Relaxed structures: Fm-3m Pd(111) on R-3c Al2O3(0001)

3 cells of Pd(111) on 1 of Al2O3(0001), with [1-21] along [1-210]; the film is strained by −0.5% and −0.5% in the plane and +0.7% along its normal. The learned potential PET-MAD placed the film on the substrate, for up to three pairs of terminations. DFT then relaxed up to 6 Å on each side of the interface, with the rest of the substrate held and the rest of the film rigid, and the same atoms of each slab alone.

The strained slab of Fm-3m Pd(111) alone (Pd18), relaxed in r2SCAN+rVV10:
18
Lattice="4.7491 0 0 -2.3745 4.1128 0 0 0 25.6" pbc="T T F"
Pd -0.788 1.368 7.177
Pd 1.588 2.739 7.176
Pd -0.787 4.11 7.175
Pd 0 0.002 9.443
Pd 2.373 1.372 9.445
Pd 0 2.743 9.444
Pd 3.164 0.001 11.681
Pd 0.788 1.373 11.68
Pd 3.164 2.743 11.679
Pd 1.582 0.004 13.918
Pd -0.793 1.375 13.918
Pd 1.582 2.746 13.918
Pd -0.003 0.007 16.157
Pd 2.371 1.377 16.157
Pd -0.003 2.748 16.157
Pd 3.165 0.006 18.425
Pd 0.79 1.377 18.425
Pd -1.584 2.748 18.425
